Relaxed structures: Pm-3m NdCd(110) on Pmc21 AlGaN2(100) [wurtzite (11-20)]

4 cells of NdCd(110) on 3 of AlGaN2(100), with [1-10] along [010]; the film is strained by +0.5% and −0.2% in the plane and +0.0% along its normal. The learned potential PET-MAD placed the film on the substrate, for up to three pairs of terminations. DFT then relaxed up to 6 Å on each side of the interface, with the rest of the substrate held and the rest of the film rigid, and the same atoms of each slab alone.

The interface (36 Al, 20 Cd, 36 Ga, 72 N and 20 Nd atoms), relaxed in r2SCAN+rVV10:
184
Lattice="0 5.4351 0 -15.2632 0 0 0 0 44.8" pbc="T T F"
N -12.029 1.844 6.991
N -6.941 1.844 6.991
N -1.853 1.844 6.991
N -14.574 3.591 6.991
N -9.486 3.591 6.991
N -4.398 3.591 6.991
Al -10.269 1.993 7.202
Al -5.181 1.993 7.202
Al -0.094 1.993 7.202
Al -12.814 3.441 7.206
Al -7.726 3.441 7.206
Al -2.639 3.441 7.206
Ga -12.71 0.9 8.507
Ga -7.622 0.9 8.507
Ga -2.534 0.9 8.507
Ga -15.253 4.534 8.508
Ga -10.166 4.534 8.508
Ga -5.078 4.534 8.508
N -14.666 0.937 8.559
N -9.578 0.937 8.559
N -4.49 0.937 8.559
N -12.123 4.497 8.56
N -7.035 4.497 8.56
N -1.947 4.497 8.56
Al -15.261 1.819 10.149
N -12.069 1.841 10.125
Al -10.173 1.819 10.149
N -6.981 1.841 10.125
Al -5.085 1.819 10.149
N -1.893 1.841 10.125
N -14.613 3.593 10.125
N -9.526 3.593 10.125
N -4.438 3.593 10.125
Al -12.718 3.615 10.15
Al -7.63 3.615 10.15
Al -2.542 3.615 10.15
N -14.675 0.94 11.702
Ga -12.716 0.913 11.699
N -9.587 0.94 11.702
Ga -7.629 0.913 11.699
N -4.5 0.94 11.702
Ga -2.541 0.913 11.699
Ga -15.26 4.521 11.699
N -12.131 4.494 11.703
Ga -10.172 4.521 11.699
N -7.043 4.494 11.703
Ga -5.084 4.521 11.699
N -1.956 4.494 11.703
Al -10.176 1.816 13.268
Al -5.088 1.816 13.268
Al 0 1.816 13.268
N -12.064 1.854 13.268
N -6.976 1.854 13.268
N -1.889 1.854 13.268
N -14.608 3.581 13.268
Al -12.72 3.619 13.268
N -9.52 3.581 13.268
Al -7.632 3.619 13.268
N -4.433 3.581 13.268
Al -2.544 3.619 13.268
N -14.683 0.944 14.838
Ga -12.722 0.915 14.838
N -9.595 0.944 14.838
Ga -7.634 0.915 14.838
N -4.507 0.944 14.838
Ga -2.546 0.915 14.838
N -12.139 4.491 14.838
Ga -10.178 4.52 14.838
N -7.051 4.491 14.838
Ga -5.09 4.52 14.838
N -1.963 4.491 14.838
Ga -0.002 4.52 14.838
Al -10.176 1.816 16.409
Al -5.088 1.816 16.409
Al 0 1.816 16.409
N -12.064 1.854 16.409
N -6.976 1.854 16.409
N -1.889 1.854 16.409
N -14.608 3.581 16.409
Al -12.72 3.619 16.409
N -9.52 3.581 16.409
Al -7.632 3.619 16.409
N -4.433 3.581 16.409
Al -2.544 3.619 16.409
N -14.683 0.944 17.98
Ga -12.722 0.915 17.98
N -9.595 0.944 17.98
Ga -7.634 0.915 17.98
N -4.507 0.944 17.98
Ga -2.546 0.915 17.98
N -12.139 4.491 17.98
Ga -10.178 4.52 17.98
N -7.051 4.491 17.98
Ga -5.09 4.52 17.98
N -1.963 4.491 17.98
Ga -0.002 4.52 17.98
Al -5.099 1.817 19.542
N -1.894 1.844 19.549
Al -0.003 1.822 19.542
Al -12.73 3.618 19.542
N -9.525 3.591 19.55
Al -7.635 3.613 19.543
Al -10.18 1.824 19.555
N -6.99 1.843 19.555
N -12.073 1.851 19.561
N -14.621 3.592 19.555
N -4.44 3.585 19.561
Al -2.548 3.612 19.556
Ga -12.724 0.909 21.135
Ga -7.655 0.895 21.124
N -4.513 0.945 21.099
Ga -2.561 0.895 21.108
N -14.679 0.955 21.108
N -9.612 0.962 21.14
N -12.144 4.491 21.1
Ga -10.192 4.541 21.108
N -7.047 4.482 21.109
Ga -5.092 4.527 21.134
N -1.98 4.474 21.141
Ga -0.023 4.541 21.123
N -12.081 1.849 22.744
N -6.984 1.819 22.689
Al -5.104 1.821 22.661
N -1.89 1.822 22.671
Al -10.182 1.853 22.736
Al -0.006 1.853 22.654
N -14.616 3.619 22.689
Al -12.736 3.615 22.662
N -9.522 3.614 22.671
Al -7.637 3.584 22.654
N -4.449 3.588 22.743
Al -2.551 3.583 22.736
Ga -2.532 0.815 24.217
N -4.48 0.928 24.155
N -14.723 1.03 24.239
N -7.091 4.409 24.239
N -12.112 4.508 24.157
Ga -10.163 4.622 24.217
Ga -12.789 0.845 24.301
Ga -7.593 0.859 24.306
N -9.542 1.05 24.294
N -1.911 4.386 24.293
Ga -15.227 4.581 24.304
Ga -5.158 4.593 24.298
Nd -4.397 2.19 26.118
Nd -0.521 2.196 26.053
Nd -12.027 3.25 26.121
Nd -8.151 3.245 26.056
Cd -10.12 0.537 26.664
Cd -2.488 4.906 26.667
Cd -6.822 0.517 26.954
Cd -14.454 4.923 26.952
Cd -10.284 2.737 29.054
Cd -6.555 2.68 29.123
Cd -2.653 2.712 29.051
Cd -14.187 2.769 29.124
Nd -12.25 0.095 29.184
Nd -4.619 5.355 29.186
Nd -0.89 0.025 29.406
Nd -8.522 5.425 29.408
Cd -14.16 0.008 31.946
Cd -10.345 0.008 31.946
Cd -6.529 0.008 31.946
Cd -2.713 0.008 31.946
Nd -12.252 2.725 31.946
Nd -8.437 2.725 31.946
Nd -4.621 2.725 31.946
Nd -0.805 2.725 31.946
Nd -12.259 0.006 34.658
Nd -8.443 0.006 34.658
Nd -4.627 0.006 34.658
Nd -0.811 0.006 34.658
Cd -14.155 2.73 34.953
Cd -10.339 2.73 34.953
Cd -6.524 2.73 34.953
Cd -2.708 2.73 34.953
Cd -14.159 0.01 37.367
Cd -10.343 0.01 37.367
Cd -6.527 0.01 37.367
Cd -2.711 0.01 37.367
Nd -12.255 2.724 37.643
Nd -8.439 2.724 37.643
Nd -4.623 2.724 37.643
Nd -0.807 2.724 37.643

The strained slab of Pm-3m NdCd(110) alone (20 Cd and 20 Nd atoms), relaxed in r2SCAN+rVV10:
40
Lattice="0 5.4351 0 -15.2632 0 0 0 0 25.6" pbc="T T F"
Cd -14.291 0.011 7.447
Cd -10.475 0.011 7.447
Cd -6.659 0.011 7.447
Cd -2.844 0.011 7.447
Nd -12.383 2.728 7.468
Nd -8.568 2.728 7.468
Nd -4.752 2.728 7.468
Nd -0.936 2.728 7.468
Nd -12.384 0.011 10.093
Nd -8.568 0.011 10.093
Nd -4.752 0.011 10.093
Nd -0.936 0.011 10.093
Cd -14.291 2.729 10.09
Cd -10.476 2.729 10.09
Cd -6.66 2.729 10.09
Cd -2.844 2.729 10.09
Cd -14.291 0.01 12.789
Cd -10.476 0.01 12.789
Cd -6.66 0.01 12.789
Cd -2.844 0.01 12.789
Nd -12.383 2.728 12.789
Nd -8.568 2.728 12.789
Nd -4.752 2.728 12.789
Nd -0.936 2.728 12.789
Nd -12.39 0.009 15.501
Nd -8.574 0.009 15.501
Nd -4.758 0.009 15.501
Nd -0.942 0.009 15.501
Cd -14.286 2.732 15.796
Cd -10.47 2.732 15.796
Cd -6.654 2.732 15.796
Cd -2.839 2.732 15.796
Cd -14.29 0.012 18.209
Cd -10.474 0.012 18.209
Cd -6.658 0.012 18.209
Cd -2.842 0.012 18.209
Nd -12.386 2.727 18.486
Nd -8.57 2.727 18.486
Nd -4.754 2.727 18.486
Nd -0.938 2.727 18.486

The interface (36 Al, 20 Cd, 36 Ga, 72 N and 20 Nd atoms), relaxed in r2SCAN+rVV10:
184
Lattice="0 5.4351 0 -15.2632 0 0 0 0 44.8" pbc="T T F"
N -14.648 0.947 7.008
N -9.56 0.947 7.008
N -4.472 0.947 7.008
N -12.105 4.485 7.008
N -7.017 4.485 7.008
N -1.93 4.485 7.008
Ga -12.839 0.736 7.188
Ga -7.752 0.736 7.188
Ga -2.664 0.736 7.188
Ga -10.296 4.695 7.187
Ga -5.208 4.695 7.187
Ga -0.12 4.695 7.187
Al -15.259 1.836 8.515
N -12.06 1.845 8.54
Al -10.171 1.836 8.515
N -6.972 1.845 8.54
Al -5.084 1.836 8.515
N -1.884 1.845 8.54
N -14.607 3.588 8.541
Al -12.718 3.597 8.514
N -9.519 3.588 8.541
Al -7.631 3.597 8.514
N -4.431 3.588 8.541
Al -2.543 3.597 8.514
Ga -12.723 0.906 10.141
Ga -7.635 0.906 10.141
Ga -2.547 0.906 10.141
N -14.685 0.953 10.117
N -9.597 0.953 10.117
N -4.509 0.953 10.117
N -12.142 4.481 10.117
Ga -10.18 4.528 10.141
N -7.054 4.481 10.117
Ga -5.092 4.528 10.141
N -1.966 4.481 10.117
Ga -0.004 4.528 10.141
N -12.069 1.85 11.691
Al -10.177 1.818 11.692
N -6.981 1.85 11.691
Al -5.09 1.818 11.692
N -1.894 1.85 11.691
Al -0.002 1.818 11.692
N -14.614 3.585 11.691
Al -12.722 3.617 11.692
N -9.526 3.585 11.691
Al -7.634 3.617 11.692
N -4.438 3.585 11.691
Al -2.546 3.617 11.692
N -14.683 0.944 13.26
Ga -12.722 0.915 13.26
N -9.595 0.944 13.26
Ga -7.634 0.915 13.26
N -4.507 0.944 13.26
Ga -2.546 0.915 13.26
N -12.139 4.491 13.26
Ga -10.178 4.52 13.26
N -7.051 4.491 13.26
Ga -5.09 4.52 13.26
N -1.963 4.491 13.26
Ga -0.002 4.52 13.26
Al -10.176 1.816 14.831
Al -5.088 1.816 14.831
Al 0 1.816 14.831
N -12.064 1.854 14.831
N -6.976 1.854 14.831
N -1.889 1.854 14.831
N -14.608 3.581 14.831
Al -12.72 3.619 14.831
N -9.52 3.581 14.831
Al -7.632 3.619 14.831
N -4.433 3.581 14.831
Al -2.544 3.619 14.831
N -14.683 0.944 16.401
Ga -12.722 0.915 16.401
N -9.595 0.944 16.401
Ga -7.634 0.915 16.401
N -4.507 0.944 16.401
Ga -2.546 0.915 16.401
N -12.139 4.491 16.401
Ga -10.178 4.52 16.401
N -7.051 4.491 16.401
Ga -5.09 4.52 16.401
N -1.963 4.491 16.401
Ga -0.002 4.52 16.401
Al -10.176 1.816 17.972
Al -5.088 1.816 17.972
Al 0 1.816 17.972
N -12.064 1.854 17.972
N -6.976 1.854 17.972
N -1.889 1.854 17.972
N -14.608 3.581 17.972
Al -12.72 3.619 17.972
N -9.52 3.581 17.972
Al -7.632 3.619 17.972
N -4.433 3.581 17.972
Al -2.544 3.619 17.972
N -14.678 0.942 19.547
Ga -12.718 0.909 19.544
N -9.593 0.946 19.543
Ga -7.635 0.914 19.54
N -4.498 0.945 19.534
Ga -2.542 0.91 19.538
N -12.13 4.49 19.533
Ga -10.173 4.525 19.538
N -7.046 4.493 19.547
Ga -5.087 4.526 19.544
N -1.961 4.489 19.542
Ga -0.003 4.521 19.54
Al -15.254 1.825 21.118
N -12.071 1.833 21.121
Al -10.178 1.831 21.111
N -6.975 1.841 21.106
Al -5.086 1.832 21.091
N -1.881 1.839 21.108
N -14.606 3.594 21.107
Al -12.717 3.603 21.09
N -9.513 3.596 21.108
Al -7.622 3.61 21.118
N -4.439 3.602 21.122
Al -2.546 3.605 21.11
N -4.483 0.965 22.65
N -12.115 4.47 22.65
Ga -12.715 0.877 22.721
Ga -7.63 0.895 22.684
Ga -2.534 0.878 22.666
N -14.679 0.96 22.72
N -9.574 0.973 22.68
Ga -15.261 4.54 22.684
N -7.048 4.475 22.72
N -1.942 4.462 22.68
Ga -10.166 4.557 22.666
Ga -5.084 4.558 22.721
Al -5.078 1.95 24.143
Al -12.71 3.485 24.143
N -6.935 1.826 24.211
Al -10.154 1.897 24.241
Al -0.061 1.928 24.23
Al -7.693 3.507 24.23
Al -2.522 3.538 24.24
N -14.567 3.609 24.211
N -12.009 1.76 24.263
N -1.919 1.761 24.268
N -9.55 3.673 24.267
N -4.377 3.675 24.263
Nd -6.862 0.56 26.24
Nd -2.946 0.599 26.151
Nd -10.576 4.834 26.151
Nd -14.494 4.874 26.241
Cd -12.573 2.164 26.676
Cd -4.941 3.269 26.677
Cd -9.351 2.116 26.965
Cd -1.72 3.317 26.965
Cd -5.146 0.019 29.133
Cd -12.778 5.414 29.133
Cd -9.035 0.061 29.204
Nd -14.751 2.616 29.182
Nd -7.119 2.817 29.182
Cd -1.404 5.372 29.203
Nd -11.017 2.729 29.43
Nd -3.385 2.704 29.43
Cd -12.828 2.715 31.967
Cd -9.012 2.715 31.967
Cd -5.196 2.715 31.967
Cd -1.38 2.715 31.967
Nd -14.736 5.433 31.967
Nd -10.92 5.433 31.967
Nd -7.104 5.433 31.967
Nd -3.288 5.433 31.967
Nd -14.742 2.714 34.679
Nd -10.926 2.714 34.679
Nd -7.11 2.714 34.679
Nd -3.294 2.714 34.679
Cd -12.822 0.002 34.974
Cd -9.007 0.002 34.974
Cd -5.191 0.002 34.974
Cd -1.375 0.002 34.974
Cd -12.826 2.717 37.387
Cd -9.01 2.717 37.387
Cd -5.194 2.717 37.387
Cd -1.378 2.717 37.387
Nd -14.738 5.432 37.664
Nd -10.922 5.432 37.664
Nd -7.106 5.432 37.664
Nd -3.29 5.432 37.664
